Relaxed surfaces of NbKO2 (P-6m2)

Miller indices refer to the conventional cell with roughly a = 3.0 Å, c = 6.5 Å. A slab's termination, or an adsorbate's site, needn't be the most stable one. Unless it was free, the lattice is the bulk crystal's, which may come from another functional.

A (0001) slab (4 K, 4 Nb and 8 O atoms), relaxed in r2SCAN+rVV10:
16
Lattice="2.9993 0 0 0 5.195 0 0 0 28.3787" pbc="T T F"
K 1.5 0.853 7.9
O 0 1.727 9.731
O 1.5 4.341 9.755
Nb 1.5 2.604 10.973
Nb 0 5.186 10.993
O 0 1.74 12.257
O 1.5 4.326 12.269
K 1.5 0.869 14.183
K 0 3.467 14.196
O 0 1.729 16.11
O 1.5 4.337 16.122
Nb 0 0.006 17.405
Nb 1.5 2.588 17.386
O 0 1.744 18.624
O 1.5 4.324 18.648
K 0 3.451 20.479

A (11-21) slab (8 K, 8 Nb and 16 O atoms), relaxed in r2SCAN+rVV10 with the first 12 atoms held:
32
Lattice="5.195 0 0 2.5975 6.5825 0 0 0 26.8037" pbc="T T F"
O 4.329 0.223 11.285
K 0.866 2.095 11.723
O 4.329 3.968 12.161
Nb 2.597 5.216 12.453
O 4.329 6.464 12.745
K 3.463 1.754 13.183
O 1.732 3.626 13.621
Nb 5.195 4.874 13.913
O 6.927 6.122 14.205
K 0.866 1.412 14.643
O 4.329 3.284 15.081
Nb 2.597 4.533 15.373
K 5.858 2.409 7.462
O 6.758 4.76 7.991
Nb 5.394 6.025 8.266
O 4.15 0.763 8.394
O 4.318 4.634 9.311
Nb 2.618 5.829 9.573
O 1.69 0.491 9.77
K 3.376 2.479 10.018
O 1.744 4.326 10.758
Nb 5.189 5.54 11.048
O 4.339 5.756 15.639
K 3.403 1.008 16.311
O 1.696 2.978 16.591
Nb 5.21 4.23 16.818
O 6.928 5.442 17.09
O 4.146 2.706 17.984
Nb 2.754 3.997 18.126
O 4.17 5.231 18.456
K 0.696 0.989 18.602
K 5.133 4.304 20.701

A (10-11) slab (7 K, 7 Nb and 14 O atoms), relaxed in r2SCAN+rVV10 with the first 12 atoms held:
28
Lattice="2.9993 0 0 1.4997 6.9157 0 0 0 31.2878" pbc="T T F"
Nb 1.5 4.965 12.595
O 2.999 3.451 12.916
K 1.5 1.344 12.996
O 2.999 5.827 13.879
Nb 2.999 3.989 15.002
O 1.5 2.476 15.323
K 2.999 0.368 15.403
O 1.5 4.852 16.286
Nb 1.5 3.013 17.409
O 2.999 1.5 17.73
K 2.999 6.309 17.81
O 2.999 3.876 18.693
K 1.5 3.444 7.285
Nb 1.5 6.87 7.916
O 2.999 5.406 8.071
O 1.5 0.855 9.075
Nb 2.999 5.923 10.224
K 2.999 2.403 10.453
O 1.5 4.452 10.51
O 1.5 6.799 11.476
Nb 2.999 2.048 19.812
O 1.5 0.553 20.138
K 1.5 5.283 20.305
O 1.5 2.876 21.096
Nb 1.5 1.06 22.233
O 1.5 6.515 22.453
K 2.999 4.391 23.153
O 2.999 1.925 23.28

A (10-11) slab (7 K, 7 Nb and 14 O atoms), relaxed in r2SCAN+rVV10 with the first 12 atoms held:
28
Lattice="2.9993 0 0 1.4997 6.9157 0 0 0 31.2878" pbc="T T F"
Nb 1.5 4.965 12.595
O 2.999 3.451 12.916
K 1.5 1.344 12.996
O 2.999 5.827 13.879
Nb 2.999 3.989 15.002
O 1.5 2.476 15.323
K 2.999 0.368 15.403
O 1.5 4.852 16.286
Nb 1.5 3.013 17.409
O 2.999 1.5 17.73
K 2.999 6.309 17.81
O 2.999 3.876 18.693
K 1.5 3.391 7.436
Nb 1.5 6.849 7.915
O 2.999 5.377 8.08
O 1.5 0.868 9.074
Nb 2.999 5.925 10.22
K 2.999 2.394 10.475
O 1.5 4.446 10.509
O 1.5 6.8 11.479
Nb 2.999 2.047 19.811
O 1.5 0.552 20.14
K 1.5 5.281 20.301
O 1.5 2.873 21.1
Nb 1.5 1.056 22.234
O 1.5 6.511 22.452
K 2.999 4.385 23.149
O 2.999 1.918 23.281

A (10-10) slab (6 K, 6 Nb and 12 O atoms), relaxed in r2SCAN+rVV10 with the first 10 atoms held:
24
Lattice="2.9993 0 0 0 6.4094 0 0 0 30.2791" pbc="T T F"
K 1.5 3.205 12.109
Nb 0 0 12.975
O 1.5 1.282 13.841
O 1.5 5.127 13.841
K 0 3.205 14.707
Nb 1.5 0 15.572
O 0 1.282 16.438
O 0 5.127 16.438
K 1.5 3.205 17.304
Nb 0 0 18.17
Nb 0 0 7.948
O 1.5 1.261 8.651
O 1.5 5.148 8.651
K 0 3.205 9.235
Nb 1.5 0 10.418
O 0 1.275 11.248
O 0 5.134 11.248
O 1.5 1.257 19.032
O 1.5 5.153 19.032
K 0 3.205 19.91
Nb 1.5 0 20.771
O 0 1.285 21.534
O 0 5.124 21.534
K 1.5 3.205 22.728

A (20-23) slab (10 K, 10 Nb and 20 O atoms), relaxed in r2SCAN+rVV10 with the first 16 atoms held:
40
Lattice="2.9993 0 0 1.4997 15.0014 0 0 0 26.9538" pbc="T T F"
O 1.5 14.298 11.405
K 1.5 8.665 12.034
Nb 1.5 12.303 12.219
O 2.999 10.758 12.293
O 1.5 6.123 12.515
K 1.5 0.49 13.144
Nb 1.5 4.128 13.329
O 2.999 2.582 13.403
O 2.999 12.949 13.625
K 2.999 7.316 14.254
Nb 2.999 10.954 14.439
O 1.5 9.408 14.513
O 2.999 4.773 14.735
K 1.5 14.142 15.363
Nb 2.999 2.778 15.548
O 1.5 1.233 15.622
O 2.999 13.362 7.919
Nb 1.5 14.787 7.875
K 1.5 3.437 7.964
K 2.999 10.721 8.494
O 2.999 5.317 8.911
Nb 1.5 6.783 9.04
O 1.5 0.611 9.097
Nb 2.999 13.617 10.049
O 1.5 12.111 10.109
O 2.999 7.425 10.328
K 2.999 1.906 10.793
Nb 2.999 5.442 11.142
O 1.5 3.94 11.175
O 1.5 11.564 15.842
O 2.999 8.089 16.608
Nb 1.5 9.569 16.655
K 1.5 5.919 16.759
O 1.5 3.36 16.949
Nb 1.5 1.381 17.725
O 1.5 14.92 17.724
O 2.999 10.234 17.835
K 2.999 12.689 17.994
O 2.999 2.097 18.963
K 1.5 3.798 19.873

A (20-23) slab (10 K, 10 Nb and 20 O atoms), relaxed in r2SCAN+rVV10 with the first 16 atoms held:
40
Lattice="2.9993 0 0 1.4997 15.0014 0 0 0 26.9538" pbc="T T F"
O 1.5 14.298 11.405
K 1.5 8.665 12.034
Nb 1.5 12.303 12.219
O 2.999 10.758 12.293
O 1.5 6.123 12.515
K 1.5 0.49 13.144
Nb 1.5 4.128 13.329
O 2.999 2.582 13.403
O 2.999 12.949 13.625
K 2.999 7.316 14.254
Nb 2.999 10.954 14.439
O 1.5 9.408 14.513
O 2.999 4.773 14.735
K 1.5 14.142 15.363
Nb 2.999 2.778 15.548
O 1.5 1.233 15.622
O 2.999 13.343 7.925
Nb 1.5 14.777 7.872
K 1.5 3.404 8.046
K 2.999 10.721 8.505
O 2.999 5.305 8.909
Nb 1.5 6.782 9.036
O 1.5 0.617 9.099
Nb 2.999 13.618 10.048
O 1.5 12.11 10.112
O 2.999 7.433 10.337
K 2.999 1.9 10.805
Nb 2.999 5.447 11.137
O 1.5 3.939 11.172
O 1.5 11.56 15.842
O 2.999 8.096 16.609
Nb 1.5 9.569 16.658
K 1.5 5.91 16.804
O 1.5 3.354 16.943
Nb 1.5 1.387 17.726
O 1.5 14.919 17.724
O 2.999 10.237 17.831
K 2.999 12.701 18.01
O 2.999 2.097 18.965
K 1.5 3.735 20.007

A (20-21) slab (9 K, 9 Nb and 18 O atoms), relaxed in r2SCAN+rVV10 with the first 15 atoms held:
36
Lattice="2.9993 0 0 1.4997 13.0792 0 0 0 26.8462" pbc="T T F"
O 2.999 0.569 11.429
K 2.999 9.079 11.386
Nb 1.5 5.766 11.599
O 2.999 4.337 12.193
K 1.5 2.281 12.659
O 2.999 6.85 12.702
Nb 1.5 12.048 12.871
O 2.999 10.619 13.465
K 1.5 8.563 13.932
O 1.5 0.053 13.975
Nb 2.999 5.25 14.144
O 1.5 3.822 14.738
K 2.999 1.765 15.205
O 1.5 6.335 15.248
Nb 2.999 11.532 15.417
Nb 1.5 12.893 7.945
K 1.5 9.443 7.965
O 2.999 11.509 8.427
O 1.5 0.957 8.836
Nb 2.999 6.306 9.176
O 1.5 4.922 9.594
K 2.999 2.842 9.749
O 1.5 7.401 10.155
Nb 2.999 12.516 10.38
O 1.5 11.137 10.96
O 1.5 10.123 15.99
K 2.999 8.046 16.451
O 1.5 12.586 16.526
Nb 1.5 4.744 16.687
O 2.999 3.354 17.178
O 2.999 5.851 17.697
Nb 1.5 10.967 17.965
K 1.5 1.281 18.124
O 2.999 9.54 18.433
O 2.999 11.994 18.858
K 1.5 7.486 19.193

A (20-21) slab (9 K, 9 Nb and 18 O atoms), relaxed in r2SCAN+rVV10 with the first 15 atoms held:
36
Lattice="2.9993 0 0 1.4997 13.0792 0 0 0 26.8462" pbc="T T F"
O 2.999 0.569 11.429
K 2.999 9.079 11.386
Nb 1.5 5.766 11.599
O 2.999 4.337 12.193
K 1.5 2.281 12.659
O 2.999 6.85 12.702
Nb 1.5 12.048 12.871
O 2.999 10.619 13.465
K 1.5 8.563 13.932
O 1.5 0.053 13.975
Nb 2.999 5.25 14.144
O 1.5 3.822 14.738
K 2.999 1.765 15.205
O 1.5 6.335 15.248
Nb 2.999 11.532 15.417
Nb 1.5 12.892 7.942
K 1.5 9.442 8.088
O 2.999 11.502 8.426
O 1.5 0.957 8.837
Nb 2.999 6.292 9.176
O 1.5 4.905 9.605
K 2.999 2.833 9.752
O 1.5 7.41 10.151
Nb 2.999 12.515 10.377
O 1.5 11.133 10.958
O 1.5 10.124 15.995
K 2.999 8.042 16.457
O 1.5 12.583 16.529
Nb 1.5 4.744 16.688
O 2.999 3.353 17.177
O 2.999 5.849 17.696
Nb 1.5 10.967 17.968
K 1.5 1.291 18.139
O 2.999 9.542 18.434
O 2.999 11.994 18.857
K 1.5 7.479 19.212

A (21-31) slab (11 K, 11 Nb and 22 O atoms), relaxed in r2SCAN+rVV10 with the first 16 atoms held:
44
Lattice="7.0764 0 0 -3.1781 7.2712 0 0 0 25.879" pbc="T T F"
Nb 5.17 2.878 11.144
O 4.644 0.793 11.274
K 0.36 5.725 11.306
O -0.11 1.808 11.662
Nb 3.898 5.415 12.115
O 3.373 3.33 12.244
K 2.267 0.991 12.276
O -1.381 4.345 12.632
Nb 5.805 0.682 13.085
K 0.996 3.528 13.247
O 2.102 5.867 13.214
O -2.653 6.882 13.603
Nb 4.534 3.219 14.055
O 4.008 1.133 14.185
K -0.276 6.066 14.217
O -0.746 2.148 14.573
K 3.411 6.646 6.566
O 5.037 4.4 7.536
O 5.164 0.707 8.35
Nb 5.729 2.54 8.401
K 2.704 0.569 8.637
O 0.346 1.678 8.694
Nb 4.499 5.025 9.321
O 3.964 2.975 9.41
O -0.782 4.04 9.773
Nb 6.431 0.318 10.13
K 1.62 3.256 10.121
O 2.75 5.539 10.291
O -2.02 6.551 10.63
Nb 3.262 5.774 15.003
O 2.749 3.685 15.147
K 1.581 1.288 15.382
O -2.03 4.693 15.502
Nb 5.156 1.077 15.975
O 1.514 6.266 16.179
K 0.362 3.966 16.333
O 3.78 7.205 16.593
Nb 3.963 3.506 16.856
O 3.432 1.52 16.961
O 5.683 2.561 17.313
Nb 2.898 5.871 17.814
O 2.286 4.083 18.062
K -0.587 6.749 18.225
K 0.199 2.447 19.323

A (10-12) slab (7 K, 7 Nb and 14 O atoms), relaxed in r2SCAN+rVV10 with the first 12 atoms held:
28
Lattice="2.9993 0 0 0 8.2503 0 0 0 29.2818" pbc="T T F"
O 1.5 0.167 11.816
Nb 0 1.708 11.95
K 1.5 4.743 13.296
O 1.5 2.159 13.43
O 0 6.782 13.834
Nb 1.5 0.073 13.968
K 0 3.107 15.314
O 0 0.523 15.448
O 1.5 5.146 15.852
Nb 0 6.687 15.986
K 1.5 1.472 17.331
O 1.5 7.138 17.466
O 1.5 3.286 7.801
K 1.5 0.675 7.964
Nb 0 4.714 7.963
O 1.5 5.326 9.283
O 0 1.757 9.828
Nb 1.5 3.268 9.962
K 0 6.558 11.025
O 0 3.782 11.398
O 0 3.544 17.849
Nb 1.5 5.07 17.981
O 0 5.45 19.421
O 1.5 1.97 19.76
K 0 7.971 19.756
Nb 0 3.421 19.985
O 1.5 3.927 21.268
K 1.5 5.273 23.188

A (21-30) slab (22 K, 22 Nb and 44 O atoms), relaxed in r2SCAN+rVV10 with the first 38 atoms held:
88
Lattice="7.9354 0 0 0 12.8187 0 0 0 26.3593" pbc="T T F"
O 6.802 1.282 11.053
O 6.802 5.127 11.053
O 6.802 7.691 11.053
O 6.802 11.537 11.053
K 5.101 3.205 11.38
K 5.101 9.614 11.38
Nb 3.401 0 11.707
Nb 3.401 6.409 11.707
O 1.7 1.282 12.034
O 1.7 5.127 12.034
O 1.7 7.691 12.034
O 1.7 11.537 12.034
K 0 3.205 12.362
K 0 9.614 12.362
Nb 6.235 0 12.689
Nb 6.235 6.409 12.689
O 4.535 1.282 13.016
O 4.535 5.127 13.016
O 4.535 7.691 13.016
O 4.535 11.537 13.016
K 2.834 3.205 13.343
K 2.834 9.614 13.343
Nb 1.134 0 13.671
Nb 1.134 6.409 13.671
O 7.369 1.282 13.998
O 7.369 5.127 13.998
O 7.369 7.691 13.998
O 7.369 11.537 13.998
K 5.668 3.205 14.325
K 5.668 9.614 14.325
Nb 3.968 0 14.652
Nb 3.968 6.409 14.652
O 2.267 1.282 14.98
O 2.267 5.127 14.98
O 2.267 7.691 14.98
O 2.267 11.537 14.98
K 0.567 3.205 15.307
K 0.567 9.614 15.307
K 4.559 2.947 7.669
K 7.872 3.574 7.739
K 7.872 9.245 7.739
K 4.559 9.871 7.669
Nb 7.846 0 8.006
O 6.482 1.306 8.173
O 6.482 11.512 8.173
O 5.915 5.008 8.388
O 5.915 7.811 8.388
Nb 2.773 0 8.932
Nb 2.585 6.409 8.982
O 1.154 1.257 9.118
O 1.154 11.562 9.118
O 1.183 5.157 9.25
O 1.183 7.661 9.25
Nb 5.639 6.409 9.511
Nb 5.651 0 9.749
O 3.973 1.276 10.033
O 3.814 5.19 10.046
O 3.814 7.628 10.046
O 3.973 11.543 10.033
K 2.206 3.169 10.272
K 2.206 9.65 10.272
Nb 0.549 0 10.774
Nb 0.5 6.409 10.822
Nb 6.816 0 15.642
Nb 6.817 6.409 15.592
O 5.138 5.143 15.917
O 5.138 7.676 15.917
O 5.129 1.248 16.021
O 5.129 11.571 16.021
K 3.464 3.224 16.377
K 3.464 9.595 16.377
Nb 1.578 0 16.533
Nb 1.778 6.409 16.633
O 0.09 1.26 16.786
O 0.09 11.559 16.786
O 7.895 5.168 16.999
O 7.895 7.651 16.999
Nb 4.199 0 17.499
Nb 4.546 6.409 17.461
O 2.908 5.158 17.77
O 2.908 7.66 17.77
O 2.915 1.32 17.871
O 2.915 11.498 17.871
K 6.508 2.814 18.1
K 6.508 10.005 18.1
Nb 7.074 6.409 18.371
K 2.42 3.48 19.556
K 2.42 9.339 19.556

A (10-13) slab (7 K, 7 Nb and 14 O atoms), relaxed in r2SCAN+rVV10 with the first 10 atoms held:
28
Lattice="2.9993 0 0 1.4997 10.0897 0 0 0 26.8351" pbc="T T F"
O 2.999 8.666 12.015
O 2.999 2.211 12.345
Nb 2.999 0.059 12.455
K 2.999 4.77 12.73
O 1.5 6.66 13.665
O 1.5 0.205 13.995
Nb 2.999 8.143 14.105
K 1.5 2.764 14.38
O 2.999 4.654 15.315
O 1.5 8.289 15.645
K 2.999 1.991 6.789
O 1.5 2.911 8.638
O 2.999 6.043 9.111
K 2.999 8.948 9.096
Nb 2.999 4.22 9.362
O 2.999 0.583 10.342
Nb 1.5 2.031 10.817
O 1.5 4.207 10.818
K 1.5 6.866 11.04
Nb 1.5 6.156 15.743
K 2.999 0.625 16.09
O 1.5 2.662 16.898
O 2.999 6.267 17.245
Nb 2.999 4.185 17.371
K 2.999 8.555 18.257
O 2.999 0.704 18.683
Nb 1.5 2.198 18.85
O 1.5 4.174 18.876
